Relaxed surfaces of ZnAlFe2Ir4 (P4/mmm)

Miller indices refer to the conventional cell with roughly a = 4.2 Å, c = 6.0 Å. A slab's termination, or an adsorbate's site, needn't be the most stable one. Unless it was free, the lattice is the bulk crystal's, which may come from another functional.

A (100) slab (3 Al, 6 Fe, 12 Ir and 3 Zn atoms, net moment 26 μB), relaxed in r2SCAN with the first 8 atoms held:
24
Lattice="4.2411 0 0 0 6.0059 0 0 0 24.9228" pbc="T T F"
Zn 0 0 11.401
Ir 2.121 1.517 11.401
Fe 0 3.003 11.401
Ir 2.121 4.489 11.401
Fe 2.121 0 13.522
Ir 0 1.517 13.522
Al 2.121 3.003 13.522
Ir 0 4.489 13.522
Zn 0 0 6.957
Fe 0 3.003 7.153
Ir 2.121 1.51 7.296
Ir 2.121 4.496 7.296
Fe 2.121 0 9.277
Ir 0 1.511 9.278
Al 2.121 3.003 9.302
Ir 0 4.495 9.278
Zn 0 0 15.629
Ir 2.121 1.521 15.632
Ir 2.121 4.485 15.632
Fe 0 3.003 15.661
Ir 0 1.521 17.678
Ir 0 4.485 17.678
Fe 2.121 0 17.77
Al 2.121 3.003 17.865

A (112) slab (5 Al, 10 Fe, 20 Ir and 5 Zn atoms, net moment 42.9 μB), relaxed in r2SCAN:
40
Lattice="5.9979 0 0 0 8.4879 0 0 0 22.8297" pbc="T T F"
Zn 0 4.29 6.939
Al 0 8.46 7.091
Fe 2.999 0.056 7.164
Fe 2.999 4.205 7.164
Ir 1.443 2.119 7.279
Ir 4.555 2.119 7.279
Ir 1.539 6.384 7.285
Ir 4.459 6.384 7.285
Fe 0 2.123 9.307
Zn 2.999 2.134 9.31
Ir 1.485 4.259 9.297
Ir 4.513 4.259 9.297
Fe 0 6.373 9.267
Al 2.999 6.366 9.313
Ir 1.502 8.485 9.291
Ir 4.496 8.485 9.291
Zn 0 0.011 11.415
Fe 2.999 0.011 11.415
Ir 1.498 2.146 11.436
Ir 4.5 2.146 11.436
Al 0 4.255 11.415
Fe 2.999 4.255 11.415
Ir 1.498 6.365 11.394
Ir 4.5 6.365 11.394
Ir 1.502 0.025 13.539
Ir 4.496 0.025 13.539
Al 2.999 2.144 13.517
Ir 1.485 4.252 13.533
Ir 4.513 4.252 13.533
Fe 0 6.387 13.523
Zn 2.999 6.377 13.519
Fe 0 2.138 13.563
Ir 1.539 2.126 15.545
Ir 4.459 2.126 15.545
Ir 1.443 6.391 15.551
Ir 4.555 6.391 15.551
Al 0 0.051 15.738
Fe 2.999 4.306 15.665
Fe 2.999 8.455 15.666
Zn 0 4.221 15.891

A (001) slab (2 Al, 4 Fe, 8 Ir and 2 Zn atoms, net moment 18.2 μB), relaxed in r2SCAN with the first 8 atoms held:
16
Lattice="4.2411 0 0 0 4.2411 0 0 0 24.8149" pbc="T T F"
Fe 0 0 10.163
Al 2.121 2.121 10.163
Ir 2.121 0 11.649
Ir 0 2.121 11.649
Zn 0 0 13.166
Fe 2.121 2.121 13.166
Ir 2.121 0 14.683
Ir 0 2.121 14.683
Zn 0 0 7.159
Fe 2.121 2.121 7.263
Ir 2.121 0 8.624
Ir 0 2.121 8.624
Fe 0 0 16.23
Al 2.121 2.121 16.22
Ir 2.121 0 17.555
Ir 0 2.121 17.555

A (113) slab (7 Al, 14 Fe, 28 Ir and 7 Zn atoms, net moment 61.3 μB), relaxed in r2SCAN with the first 20 atoms held:
56
Lattice="5.9979 0 0 2.9989 10.8173 0 0 0 25.5463" pbc="T T F"
Ir 4.498 5.424 10.919
Ir 7.497 5.424 10.919
Fe 2.999 7.496 11.323
Al 5.998 7.496 11.323
Ir 4.498 9.568 11.726
Ir 7.497 9.568 11.726
Zn 2.999 0.84 12.155
Fe 5.998 0.84 12.155
Ir 1.499 2.93 12.584
Ir 4.498 2.93 12.584
Al 2.999 5.002 12.988
Fe 5.998 5.002 12.988
Ir 4.498 7.074 13.391
Ir 7.497 7.074 13.391
Zn 2.999 9.163 13.82
Fe 5.998 9.163 13.82
Ir 1.499 0.435 14.249
Ir 4.498 0.435 14.249
Fe 2.999 2.508 14.653
Al 5.998 2.508 14.653
Zn 5.998 8.447 7.21
Fe 2.999 8.412 7.275
Ir 4.458 10.414 7.719
Ir 7.538 10.414 7.719
Al 2.999 1.653 7.895
Fe 5.998 1.708 7.997
Ir 1.542 3.675 8.508
Ir 4.456 3.675 8.508
Zn 2.999 5.795 8.578
Fe 5.998 5.725 8.765
Ir 4.501 7.818 9.227
Ir 7.494 7.818 9.227
Al 2.999 9.945 9.701
Fe 5.998 9.964 9.657
Ir 1.499 1.227 10.082
Ir 4.499 1.227 10.082
Fe 2.999 3.32 10.499
Zn 5.998 3.324 10.509
Ir 1.513 4.568 15.073
Ir 4.485 4.568 15.073
Fe 2.999 6.678 15.477
Zn 5.998 6.664 15.467
Ir 4.506 8.775 15.882
Ir 7.49 8.775 15.882
Al 2.999 0.086 16.31
Fe 5.998 0.064 16.331
Ir 1.485 2.142 16.673
Ir 4.513 2.142 16.673
Fe 5.998 4.207 17.185
Zn 2.999 4.12 17.436
Ir 4.454 6.282 17.462
Ir 7.542 6.282 17.462
Fe 5.998 8.294 17.935
Al 2.999 8.319 18.024
Ir 4.51 10.341 18.209
Ir 7.486 10.341 18.209
